Relaxed surfaces of Sb3Li7Cs2 (R3m)

Miller indices refer to the conventional cell with roughly a = 4.8 Å, c = 48.5 Å. A slab's termination, or an adsorbate's site, needn't be the most stable one. Unless it was free, the lattice is the bulk crystal's, which may come from another functional.

A (10-13) slab (18 Cs, 63 Li and 27 Sb atoms), relaxed in r2SCAN+rVV10 with the first 60 atoms held:
108
Lattice="4.8027 0 0 -2.4014 50.4088 0 0 0 32.3384" pbc="T T F"
Sb 2.401 38.608 12.809
Li 0 21.438 12.902
Li 2.401 3.8 13.116
Li 0 31.522 13.188
Li 2.401 47.487 13.402
Sb 2.401 13.519 13.495
Li 2.401 35.934 13.492
Cs 2.401 24.454 13.563
Sb 2.401 1.032 13.823
Li 0 17.832 13.824
Cs 0 28.012 14.085
Sb 0 5.346 14.152
Li 2.401 33.338 14.155
Li 0 38.584 14.246
Li 2.401 20.946 14.459
Li 0 48.668 14.531
Li 0 14.225 14.745
Li 0 2.672 14.835
Sb 2.401 30.666 14.838
Cs 2.401 41.6 14.906
Sb 2.401 18.178 15.166
Li 0 34.978 15.167
Cs 0 45.158 15.428
Li 0 0.075 15.499
Sb 0 22.492 15.495
Li 2.401 5.322 15.589
Li 2.401 38.093 15.802
Li 2.401 15.405 15.875
Li 0 31.371 16.089
Cs 0 8.337 16.25
Li 0 19.818 16.178
Sb 2.401 47.812 16.181
Li 2.401 1.715 16.51
Sb 2.401 35.324 16.51
Cs 2.401 11.895 16.772
Li 0 17.221 16.842
Sb 0 39.638 16.839
Li 2.401 22.468 16.932
Li 0 4.83 17.146
Li 2.401 32.552 17.218
Li 0 48.517 17.432
Sb 0 14.549 17.525
Li 0 36.964 17.522
Cs 0 25.483 17.593
Sb 0 2.061 17.853
Li 2.401 18.861 17.854
Cs 2.401 29.041 18.115
Sb 2.401 6.375 18.182
Li 0 34.367 18.185
Li 2.401 39.614 18.276
Li 0 21.976 18.489
Li 2.401 49.698 18.561
Li 2.401 15.254 18.775
Li 2.401 3.701 18.865
Sb 0 31.695 18.868
Cs 0 42.629 18.936
Sb 0 19.207 19.196
Li 2.401 36.007 19.197
Li 2.401 1.104 19.528
Cs 2.401 46.188 19.458
Cs 0 5.947 7.763
Li 0 50.184 8.743
Cs 0 23.142 9.203
Li 0 2.722 9.42
Sb 0 0.063 9.91
Sb 2.401 4.316 9.989
Li 2.401 16.875 10.061
Cs 0 39.902 10.356
Li 0 19.839 10.706
Li 2.401 47.901 10.716
Cs 2.401 44.339 10.751
Li 2.401 1.702 10.93
Sb 0 17.181 11.206
Sb 2.401 21.429 11.348
Li 2.401 33.996 11.319
Li 0 4.486 11.515
Li 0 49.51 11.588
Cs 0 11.218 11.947
Sb 0 46.764 12.017
Li 0 14.662 12.122
Li 0 36.922 12.137
Cs 2.401 7.346 12.175
Li 2.401 18.824 12.259
Li 0 0.74 12.547
Sb 0 34.238 12.511
Li 2.401 16.232 12.931
Li 0 6.342 19.45
Sb 2.401 23.543 19.546
Li 0 16.374 19.825
Li 0 39.12 19.764
Li 2.401 20.851 19.89
Li 2.401 32.278 20.176
Sb 0 48.903 20.2
Sb 0 36.37 20.546
Li 2.401 18.117 20.566
Li 0 23.422 20.821
Sb 2.401 40.661 20.851
Cs 0 12.867 21.085
Li 0 33.536 21.151
Li 2.401 38.002 21.223
Li 2.401 49.463 21.345
Sb 2.401 15.648 21.536
Li 2.401 35.262 21.896
Li 0 40.558 22.145
Cs 0 30.015 22.488
Li 0 16.438 22.583
Sb 2.401 32.794 22.893
Li 0 33.624 23.919

A (1 2 -3 11) slab (16 Cs, 56 Li and 24 Sb atoms), relaxed in r2SCAN+rVV10 with the first 41 atoms held:
96
Lattice="12.7068 0 0 -4.5381 17.2704 0 0 0 31.147" pbc="T T F"
Li 5.446 6.589 13.062
Sb 0 10.451 13.318
Li 2.723 9.012 13.364
Sb 7.261 14.665 13.698
Li 8.169 7.229 13.845
Sb 10.892 5.887 13.926
Cs 4.538 17.082 13.998
Cs 3.631 3.29 14.118
Li -2.723 14.132 14.066
Li 5.446 10.099 14.305
Li 2.723 11.538 14.259
Li 0 13.145 14.272
Li 0.908 6.065 14.544
Li -1.815 8.487 14.846
Sb 8.169 9.927 14.8
Sb 2.723 14.14 15.18
Li 3.631 6.705 15.327
Sb 6.353 5.363 15.408
Li 5.446 13.608 15.547
Cs 0 16.557 15.48
Cs 11.799 2.765 15.6
Li -1.815 11.014 15.741
Li 0.908 9.574 15.787
Li 8.169 12.62 15.754
Li 9.076 5.54 16.026
Li 6.353 7.962 16.328
Sb 3.631 9.402 16.282
Sb -1.815 13.615 16.662
Li -0.908 6.18 16.809
Sb 1.815 4.838 16.889
Li 0.908 13.083 17.029
Cs 8.169 16.033 16.962
Cs 7.261 2.24 17.081
Li 6.353 10.489 17.223
Li 3.631 12.096 17.236
Li 9.076 9.049 17.269
Li 4.538 5.015 17.508
Li 1.815 7.438 17.81
Sb -0.908 8.877 17.764
Sb 6.353 13.091 18.144
Cs 3.631 15.508 18.444
Cs 9.037 6.28 7.504
Cs 4.314 5.332 9.193
Sb -0.985 7.53 9.488
Li 9.119 8.873 9.789
Li 6.49 11.534 10.124
Li 1.476 7.945 10.393
Li -1.204 9.928 10.646
Sb 9.116 11.449 10.556
Sb 7.183 6.987 10.787
Cs -0.021 4.377 10.946
Li 4.726 8.379 11.181
Li 9.916 6.884 11.494
Li 1.896 11.197 11.513
Li -1.201 12.593 11.545
Li -3.636 13.922 11.542
Cs 0.798 0.054 11.638
Sb 4.518 10.99 11.888
Li 7.386 9.491 12
Sb -0.951 15.2 12.194
Sb 2.74 6.471 12.341
Li -0.192 7.688 12.429
Cs 8.054 3.827 12.468
Li 1.577 14.537 12.668
Li 7.362 12.005 12.884
Li -2.738 10.584 12.953
Li 4.757 13.467 12.964
Li 7.193 5.637 18.186
Sb 10.031 4.28 18.433
Li 1.95 9.973 18.641
Li -0.976 11.645 18.627
Li 9.058 12.68 18.587
Li 4.598 8.552 18.653
Li -0.111 4.891 18.899
Li 9.782 6.911 18.983
Sb 7.304 8.305 19.234
Cs 2.392 1.919 19.327
Li 3.022 5.357 19.617
Sb 1.81 12.519 19.696
Sb 5.406 3.764 19.792
Li 9.764 9.624 19.906
Li 0.257 8.132 20.134
Li 7.148 11.125 20.128
Li 4.568 12.343 20.082
Cs -0.85 14.99 20.174
Li 8.044 4.098 20.315
Li 5.43 6.399 20.461
Sb 2.837 7.832 20.577
Li -0.146 11.303 21.136
Sb -2.708 11.969 21.136
Li 3.089 10.431 21.306
Li 5.453 9.023 21.4
Cs 7.315 14.479 21.762
Sb 5.431 11.451 22.509
Li 8.054 10.882 22.717
Cs 2.474 13.134 23.599

A (1 2 -3 11) slab (24 Cs, 84 Li and 36 Sb atoms), relaxed in r2SCAN+rVV10 with the first 46 atoms held:
144
Lattice="12.7068 0 0 -4.5381 17.2704 0 0 0 37.0746" pbc="T T F"
Li -1.815 11.014 15.741
Li 0.908 9.574 15.787
Li 8.169 12.62 15.754
Li 9.076 5.54 16.026
Li 6.353 7.962 16.328
Sb 3.631 9.402 16.282
Sb -1.815 13.615 16.662
Li -0.908 6.18 16.809
Sb 1.815 4.838 16.889
Li 0.908 13.083 17.029
Cs 8.169 16.033 16.962
Cs 7.261 2.24 17.081
Li 6.353 10.489 17.223
Li 3.631 12.096 17.236
Li 9.076 9.049 17.269
Li 4.538 5.015 17.508
Li 1.815 7.438 17.81
Sb -0.908 8.877 17.764
Sb 6.353 13.091 18.144
Li 7.261 5.655 18.291
Sb 9.984 4.313 18.371
Cs 3.631 15.508 18.444
Li 9.076 12.558 18.511
Cs 2.723 1.715 18.563
Li 1.815 9.964 18.705
Li -0.908 11.571 18.718
Li 4.538 8.525 18.751
Li 0 4.491 18.99
Sb 7.261 8.353 19.246
Li 9.984 6.913 19.292
Sb 1.815 12.566 19.626
Li 2.723 5.131 19.773
Sb 5.446 3.789 19.853
Cs -0.908 14.983 19.926
Cs 10.892 1.191 20.045
Li 4.538 12.034 19.993
Li 0 8 20.233
Li 9.984 9.439 20.186
Li 7.261 11.046 20.199
Li 8.169 3.966 20.472
Sb 2.723 7.828 20.728
Li 5.446 6.388 20.774
Sb -2.723 12.041 21.108
Sb 0.908 3.264 21.335
Li 10.892 4.606 21.254
Cs 7.261 14.458 21.408
Cs 9.011 6.341 7.466
Cs 4.417 5.191 9.203
Sb -1.016 7.56 9.462
Li 9.114 8.879 9.819
Li 1.468 7.686 10.236
Li 6.507 11.57 10.173
Li -1.176 9.98 10.607
Sb 9.12 11.449 10.595
Sb 7.212 6.936 10.783
Cs -0.102 4.363 10.937
Li 4.738 8.322 11.18
Cs 0.918 0.02 11.437
Li 2.009 10.686 11.38
Li 9.922 6.877 11.489
Li -1.218 12.604 11.559
Li -3.604 13.919 11.619
Sb 4.58 10.929 11.935
Li 7.352 9.481 12.029
Sb -0.825 15.192 12.233
Sb 2.744 6.448 12.273
Cs 3.78 16.336 12.323
Li -0.175 7.774 12.416
Cs 8.147 3.752 12.53
Li 1.418 13.548 12.664
Li 7.408 12.026 12.915
Li 5.476 6.391 12.956
Li -2.708 10.526 12.978
Li 4.801 13.257 13.235
Sb 0.084 10.588 13.257
Li 2.823 8.927 13.49
Sb 7.183 14.825 13.56
Li 8.166 7.179 13.84
Sb 10.881 5.892 13.905
Cs 3.586 3.231 13.998
Li -2.763 14.481 14.163
Li 2.755 11.451 14.345
Li 5.484 10.086 14.387
Li 0.912 6.009 14.488
Li -0.247 13.199 14.456
Sb 8.176 9.886 14.871
Li -1.898 8.401 14.992
Sb 2.759 14.097 15.091
Sb 6.343 5.354 15.364
Li 3.676 6.669 15.352
Cs 0.131 16.606 15.412
Cs 11.752 2.687 15.535
Li 5.48 13.961 15.675
Li -0.006 11.611 21.531
Cs 6.31 0.6 21.584
Li 5.409 8.965 21.628
Li 8.135 7.476 21.711
Li 2.73 10.591 21.729
Li 3.64 3.342 21.917
Sb -1.848 7.34 22.101
Li 0.891 5.878 22.253
Sb 5.454 11.533 22.593
Li 6.373 4.098 22.711
Sb 9.052 2.683 22.829
Li 8.187 11.031 23.016
Cs 2.79 14.06 23.03
Li 3.609 6.996 23.093
Li 1.004 8.49 23.08
Li -1.775 10.01 23.221
Cs 1.769 0.017 23.279
Li 11.815 2.573 23.338
Li 9.371 5.31 23.618
Sb 6.304 6.799 23.735
Li 1.795 3.528 24.037
Sb 0.905 11.075 24.09
Sb 4.527 2.218 24.363
Li -0.866 6.796 24.547
Li 9.038 7.839 24.546
Li 6.249 9.593 24.513
Li 3.61 10.642 24.535
Cs -1.873 13.46 24.589
Li 7.151 2.281 24.713
Li 4.34 4.876 24.823
Sb 1.849 6.282 25.053
Li 10.205 3.019 25.41
Sb 9.067 10.361 25.66
Li -0.083 4.435 25.839
Li 7.542 5.554 25.804
Li 4.309 7.56 25.777
Sb -0.045 1.741 25.892
Li 1.715 9.061 26.025
Li -0.873 10.231 26.044
Cs 6.404 12.948 26.099
Li 2.581 2.177 26.284
Sb 10.131 5.658 26.409
Li 7.067 8.941 26.908
Sb 4.556 9.883 27.07
Li 0.086 6.885 27.219
Li 10.354 8.252 27.193
Cs 1.854 12.328 27.771
Sb -0.039 9.232 28.473
Li 2.613 8.732 28.591
Cs 11.391 3.36 29.067
Cs 9.585 10.87 29.455
